Relaxed structures: R-3m RbTmS2(0001) on P63/mmc MoTe2(0001)

6 cells of RbTmS2(0001) on 8 of MoTe2(0001), with [1-100] along [11-20]; the film is strained by +2.8% and +2.8% in the plane and −2.3% along its normal. The learned potential PET-MAD placed the film on the substrate, for up to three pairs of terminations. DFT then relaxed up to 6 Å on each side of the interface, with the rest of the substrate held and the rest of the film rigid, and the same atoms of each slab alone.

The interface (32 Mo, 18 Rb, 36 S, 64 Te and 18 Tm atoms), relaxed in r2SCAN+rVV10:
168
Lattice="7.0916 0 0 0 12.2831 0 0 0 64" pbc="T T F"
Te 1.768 1.024 6.867
Te 5.314 1.024 6.867
Te 3.541 4.094 6.867
Te 7.087 4.094 6.867
Te 1.768 7.165 6.867
Te 5.314 7.165 6.867
Te 3.541 10.236 6.867
Te 7.087 10.236 6.867
Mo 3.539 2.048 8.657
Mo 7.085 2.048 8.657
Mo 1.766 5.119 8.657
Mo 5.312 5.119 8.657
Mo 3.539 8.19 8.657
Mo 7.085 8.19 8.657
Mo 1.766 11.26 8.657
Mo 5.312 11.26 8.657
Te 1.767 1.024 10.451
Te 5.313 1.024 10.451
Te 3.54 4.094 10.451
Te 7.086 4.094 10.451
Te 1.767 7.165 10.451
Te 5.313 7.165 10.451
Te 3.54 10.236 10.451
Te 7.086 10.236 10.451
Te 0 2.047 13.928
Te 3.546 2.047 13.928
Te 1.773 5.118 13.928
Te 5.319 5.118 13.928
Te 0 8.189 13.928
Te 3.546 8.189 13.928
Te 1.773 11.259 13.928
Te 5.319 11.259 13.928
Mo 1.773 1.024 15.724
Mo 5.319 1.024 15.724
Mo 0 4.094 15.724
Mo 3.546 4.094 15.724
Mo 1.773 7.165 15.724
Mo 5.319 7.165 15.724
Mo 0 10.236 15.724
Mo 3.546 10.236 15.724
Te 0 2.047 17.519
Te 3.546 2.047 17.519
Te 1.773 5.118 17.519
Te 5.319 5.118 17.519
Te 0 8.189 17.519
Te 3.546 8.189 17.519
Te 1.773 11.259 17.519
Te 5.319 11.259 17.519
Te 1.773 1.024 21.048
Te 5.319 1.024 21.048
Te 0 4.094 21.048
Te 3.546 4.094 21.048
Te 1.773 7.165 21.048
Te 5.319 7.165 21.048
Te 0 10.236 21.048
Te 3.546 10.236 21.048
Mo 0 2.047 22.843
Mo 3.546 2.047 22.843
Mo 1.773 5.118 22.843
Mo 5.319 5.118 22.843
Mo 0 8.189 22.843
Mo 3.546 8.189 22.843
Mo 1.773 11.259 22.843
Mo 5.319 11.259 22.843
Te 1.773 1.024 24.639
Te 5.319 1.024 24.639
Te 0 4.094 24.639
Te 3.546 4.094 24.639
Te 1.773 7.165 24.639
Te 5.319 7.165 24.639
Te 0 10.236 24.639
Te 3.546 10.236 24.639
Te 3.548 2.052 28.13
Te 7.081 2.053 28.123
Te 1.762 5.126 28.142
Te 5.314 5.134 28.129
Te 3.542 8.192 28.148
Te 7.081 8.192 28.142
Te 1.763 11.26 28.146
Te 5.312 11.257 28.132
Mo 1.761 1.045 29.92
Mo 5.324 1.017 29.928
Mo 3.554 4.104 29.923
Mo 7.067 4.092 29.928
Mo 1.761 7.179 29.939
Mo 5.317 7.166 29.946
Mo 3.549 10.242 29.938
Mo 7.07 10.234 29.939
Te 3.551 2.053 31.696
Te 7.083 2.052 31.722
Te 1.762 5.107 31.695
Te 5.31 5.119 31.735
Te 3.538 8.194 31.729
Te 7.085 8.194 31.741
Te 1.76 11.281 31.697
Te 5.311 11.267 31.738
Rb 2.228 2.071 35.228
Rb 2.313 6.201 35.236
Rb 2.327 10.229 35.238
S 3.467 0.026 37.305
S 7.032 2.072 37.345
S 3.466 4.119 37.304
S 7.046 6.168 37.332
S 3.481 8.213 37.328
S 7.047 10.259 37.33
Tm 1.099 0.023 38.723
Tm 4.683 2.072 38.678
Tm 1.099 4.121 38.723
Tm 4.694 6.162 38.683
Tm 1.101 8.214 38.728
Tm 4.696 10.264 38.684
S 5.833 0.025 40.124
S 2.315 2.072 40.128
S 5.832 4.119 40.124
S 2.318 6.164 40.13
S 5.838 8.214 40.126
S 2.319 10.263 40.129
Rb 3.484 0.025 42.435
Rb 7.03 2.072 42.435
Rb 3.484 4.119 42.435
Rb 7.03 6.166 42.435
Rb 3.484 8.213 42.435
Rb 7.03 10.261 42.435
S 1.12 0.025 44.745
S 4.665 2.072 44.745
S 1.12 4.119 44.745
S 4.665 6.166 44.745
S 1.12 8.213 44.745
S 4.665 10.261 44.745
Tm 5.848 0.025 46.151
Tm 2.302 2.072 46.151
Tm 5.848 4.119 46.151
Tm 2.302 6.167 46.151
Tm 5.848 8.214 46.151
Tm 2.302 10.261 46.151
S 3.483 0.024 47.558
S 7.029 2.071 47.558
S 3.483 4.119 47.558
S 7.029 6.166 47.558
S 3.483 8.213 47.558
S 7.029 10.26 47.558
Rb 1.12 0.025 49.868
Rb 4.666 2.072 49.868
Rb 1.12 4.119 49.868
Rb 4.666 6.166 49.868
Rb 1.12 8.213 49.868
Rb 4.666 10.261 49.868
S 5.863 0.025 52.165
S 2.283 2.071 52.165
S 5.863 4.119 52.165
S 2.283 6.166 52.165
S 5.863 8.213 52.165
S 2.283 10.26 52.165
Tm 3.505 0.021 53.605
Tm 3.505 4.115 53.605
Tm 3.505 8.21 53.605
Tm 7.006 2.067 53.655
Tm 7.006 6.162 53.655
Tm 7.006 10.256 53.655
S 1.133 0.023 55.091
S 4.656 2.071 55.065
S 1.133 4.117 55.091
S 4.656 6.165 55.065
S 1.133 8.211 55.091
S 4.656 10.26 55.065
Rb 2.323 2.068 57.123
Rb 2.323 6.162 57.123
Rb 2.323 10.257 57.123

The strained slab of R-3m RbTmS2(0001) alone (18 Rb, 36 S and 18 Tm atoms), relaxed in r2SCAN+rVV10:
72
Lattice="7.0916 0 0 0 12.2831 0 0 0 35.84" pbc="T T F"
Rb 2.278 2.072 7.061
Rb 2.278 6.166 7.061
Rb 2.278 10.26 7.061
S 3.474 0.025 9.045
S 3.474 4.119 9.045
S 3.474 8.213 9.045
S 7.034 2.072 9.07
S 7.034 6.166 9.07
S 7.034 10.261 9.07
Tm 4.694 2.072 10.444
Tm 4.694 6.166 10.444
Tm 4.694 10.261 10.444
Tm 1.093 0.025 10.486
Tm 1.093 4.119 10.486
Tm 1.093 8.213 10.486
S 5.831 0.025 11.875
S 2.318 2.072 11.875
S 5.831 4.119 11.875
S 2.318 6.166 11.875
S 5.831 8.213 11.875
S 2.318 10.261 11.875
Rb 3.483 0.025 14.203
Rb 7.029 2.072 14.203
Rb 3.483 4.119 14.203
Rb 7.029 6.167 14.203
Rb 3.483 8.214 14.203
Rb 7.029 10.261 14.203
S 1.119 0.025 16.513
S 4.665 2.072 16.513
S 1.119 4.119 16.513
S 4.665 6.167 16.513
S 1.119 8.214 16.513
S 4.665 10.261 16.513
Tm 5.848 0.025 17.92
Tm 2.302 2.072 17.92
Tm 5.848 4.12 17.92
Tm 2.302 6.167 17.92
Tm 5.848 8.214 17.92
Tm 2.302 10.261 17.92
S 3.483 0.025 19.326
S 7.029 2.072 19.326
S 3.483 4.119 19.326
S 7.029 6.166 19.326
S 3.483 8.213 19.326
S 7.029 10.26 19.326
Rb 1.12 0.025 21.637
Rb 4.665 2.072 21.637
Rb 1.12 4.119 21.637
Rb 4.665 6.167 21.637
Rb 1.12 8.214 21.637
Rb 4.665 10.261 21.637
S 5.862 0.025 23.933
S 2.283 2.072 23.933
S 5.862 4.119 23.933
S 2.283 6.166 23.933
S 5.862 8.213 23.933
S 2.283 10.26 23.933
Tm 3.504 0.021 25.373
Tm 7.006 2.067 25.424
Tm 3.504 4.115 25.373
Tm 7.006 6.162 25.424
Tm 3.504 8.21 25.373
Tm 7.006 10.256 25.424
S 4.655 2.071 26.833
S 4.655 6.165 26.833
S 4.655 10.26 26.833
S 1.132 0.023 26.859
S 1.132 4.117 26.859
S 1.132 8.212 26.859
Rb 2.322 2.068 28.892
Rb 2.322 6.162 28.892
Rb 2.322 10.257 28.892
